Relaxed structures: F-43m CdSe(110) on P42/nmc HfO2(100)

2 cells of CdSe(110) on 3 of HfO2(100), with [001] along [011]; the film is strained by +3.3% and +1.0% in the plane and −2.0% along its normal. The learned potential PET-MAD placed the film on the substrate, for up to three pairs of terminations. DFT then relaxed up to 6 Å on each side of the interface, with the rest of the substrate held and the rest of the film rigid, and the same atoms of each slab alone.

The interface (22 Cd, 33 Hf, 66 O and 22 Se atoms), relaxed in r2SCAN+rVV10:
143
Lattice="3.5642 5.1523 0 -7.1284 5.1523 0 0 0 56" pbc="T T F"
O -5.347 6.063 7.238
O -1.782 6.063 7.238
O 1.782 6.063 7.238
O -1.783 3.343 7.304
O 1.781 3.343 7.304
O -1.783 8.495 7.304
Hf -0.001 2.046 7.578
Hf -3.565 7.199 7.578
Hf -0.001 7.199 7.578
Hf -5.346 4.676 8.843
Hf -1.782 4.676 8.843
Hf 1.782 4.676 8.843
O 0.001 0.693 9.09
O -3.565 3.313 9.137
O -0.001 3.313 9.137
O -3.563 5.846 9.09
O 0.001 5.846 9.09
O -3.565 8.465 9.137
O -5.348 4.135 10.903
O -1.784 4.135 10.903
O 1.78 4.135 10.903
O -1.782 1.568 11.059
Hf 0.002 2.522 11.07
O -5.346 6.72 11.059
O -1.782 6.72 11.059
Hf -3.562 7.675 11.07
Hf 0.002 7.675 11.07
O 0 1.038 12.743
O -3.564 3.615 12.743
O 0 3.614 12.743
Hf -5.346 5.152 12.743
Hf -1.782 5.152 12.743
Hf 1.782 5.152 12.743
O -3.564 6.191 12.743
O 0 6.191 12.743
O -3.564 8.767 12.743
O -1.782 1.538 14.525
Hf -3.564 2.576 14.525
Hf 0 2.576 14.525
O -5.346 4.114 14.525
O -1.782 4.114 14.525
O 1.782 4.114 14.525
O -5.346 6.69 14.525
O -1.782 6.69 14.525
Hf -3.564 7.728 14.525
O 0 1.038 16.307
O -3.564 3.615 16.307
O 0 3.614 16.307
Hf -5.346 5.152 16.307
Hf -1.782 5.152 16.307
Hf 1.782 5.152 16.307
O -3.564 6.191 16.307
O 0 6.191 16.307
O -3.564 8.767 16.307
O -1.782 1.538 18.089
Hf -3.564 2.576 18.089
Hf 0 2.576 18.089
O -5.346 4.114 18.089
O -1.782 4.114 18.089
O 1.782 4.114 18.089
O -5.346 6.69 18.089
O -1.782 6.69 18.089
Hf -3.564 7.728 18.089
O 0 1.038 19.871
O -3.564 3.615 19.871
O 0 3.614 19.871
Hf -5.346 5.152 19.871
Hf -1.782 5.152 19.871
Hf 1.782 5.152 19.871
O -3.564 6.191 19.871
O 0 6.191 19.871
O -3.564 8.767 19.871
O -1.771 1.642 21.455
Hf 0.009 2.576 21.619
O -1.824 6.7 21.609
Hf -0.021 7.626 21.552
Hf -3.576 7.733 21.587
O -5.437 4.151 21.667
O -1.595 4.167 21.714
O 1.745 4.162 21.709
O -5.334 6.693 21.731
O -3.567 3.569 23.281
O -0.158 0.894 23.445
O 0.047 6.099 23.365
O -3.609 8.613 23.438
O 0.122 3.489 23.635
Hf -1.74 4.933 23.605
Hf -5.379 5 23.597
O -3.493 6.018 23.608
Hf 1.824 4.791 23.784
Hf -0.011 7.535 24.885
Hf -0.231 2.186 25.134
O -5.471 6.537 25.09
Hf -3.484 7.421 25.13
O -1.896 3.619 25.169
O -1.723 8.795 25.163
O -1.594 6.278 25.375
O 1.624 6.267 25.369
O 2.399 3.855 25.565
Cd -1.415 5.461 27.491
Se -0.12 3.254 27.708
Cd 2.378 3.976 27.726
Se -3.729 6.532 27.809
Se -0.236 7.359 29.328
Cd -4.646 4.734 29.5
Se 3.421 4.981 29.811
Cd -1.239 2.241 29.886
Cd -1.102 6.226 31.6
Se -3.754 6.071 31.678
Cd -4.671 8.552 31.733
Se -0.191 3.687 31.79
Cd -1.104 2.223 33.806
Cd -4.668 4.799 33.806
Se -0.207 7.422 33.806
Se -3.772 9.999 33.806
Se -0.207 3.558 35.923
Se -3.772 6.134 35.923
Cd -1.104 6.087 35.923
Cd -4.668 8.663 35.923
Cd -1.104 2.223 38.041
Cd -4.668 4.799 38.041
Se -0.207 7.422 38.041
Se -3.772 9.999 38.041
Se -0.207 3.558 40.158
Se -3.772 6.134 40.158
Cd -1.104 6.087 40.158
Cd -4.668 8.663 40.158
Cd -1.104 2.223 42.276
Cd -4.668 4.799 42.276
Se -0.207 7.422 42.275
Se -3.772 9.999 42.275
Cd -1.135 6.061 44.339
Cd -4.699 8.637 44.339
Se -0.24 3.531 44.421
Se -3.804 6.107 44.421
Se 3.332 4.829 46.471
Se -0.233 7.405 46.471
Cd -1.134 2.202 46.608
Cd -4.698 4.778 46.608
Cd -1.379 5.686 48.065
Cd -4.943 8.262 48.065
Se -0.297 3.433 48.768
Se -3.861 6.009 48.768

The strained slab of F-43m CdSe(110) alone (22 Cd and 22 Se atoms), relaxed in r2SCAN+rVV10:
44
Lattice="3.5642 5.1523 0 -7.1284 5.1523 0 0 0 34.56" pbc="T T F"
Se -0.265 3.428 6.555
Se -3.828 6.006 6.556
Cd -1.347 5.68 7.259
Cd -4.914 8.257 7.258
Cd -1.108 2.202 8.717
Cd -4.673 4.778 8.716
Se -0.21 7.408 8.85
Se -3.775 9.982 8.85
Se -0.22 3.535 10.896
Se -3.781 6.111 10.898
Cd -1.111 6.064 10.979
Cd -4.675 8.637 10.98
Cd -1.088 2.231 13.043
Cd -4.653 4.807 13.043
Se -0.191 7.431 13.043
Se -3.756 10.007 13.043
Se -0.191 3.567 15.16
Se -3.756 6.143 15.16
Cd -1.088 6.095 15.161
Cd -4.653 8.671 15.161
Cd -1.088 2.231 17.278
Cd -4.653 4.807 17.278
Se -0.191 7.431 17.278
Se -3.756 10.007 17.278
Se -0.191 3.567 19.395
Se -3.756 6.143 19.395
Cd -1.088 6.095 19.395
Cd -4.653 8.671 19.395
Cd -1.088 2.231 21.513
Cd -4.653 4.807 21.513
Se -0.191 7.431 21.513
Se -3.756 10.007 21.513
Cd -1.119 6.07 23.577
Cd -4.683 8.646 23.577
Se -0.224 3.539 23.658
Se -3.788 6.116 23.658
Se -0.217 7.413 25.709
Se -3.781 9.99 25.709
Cd -1.118 2.21 25.845
Cd -4.682 4.787 25.845
Cd -1.363 5.694 27.302
Cd -4.928 8.271 27.302
Se -0.281 3.441 28.005
Se -3.845 6.018 28.005
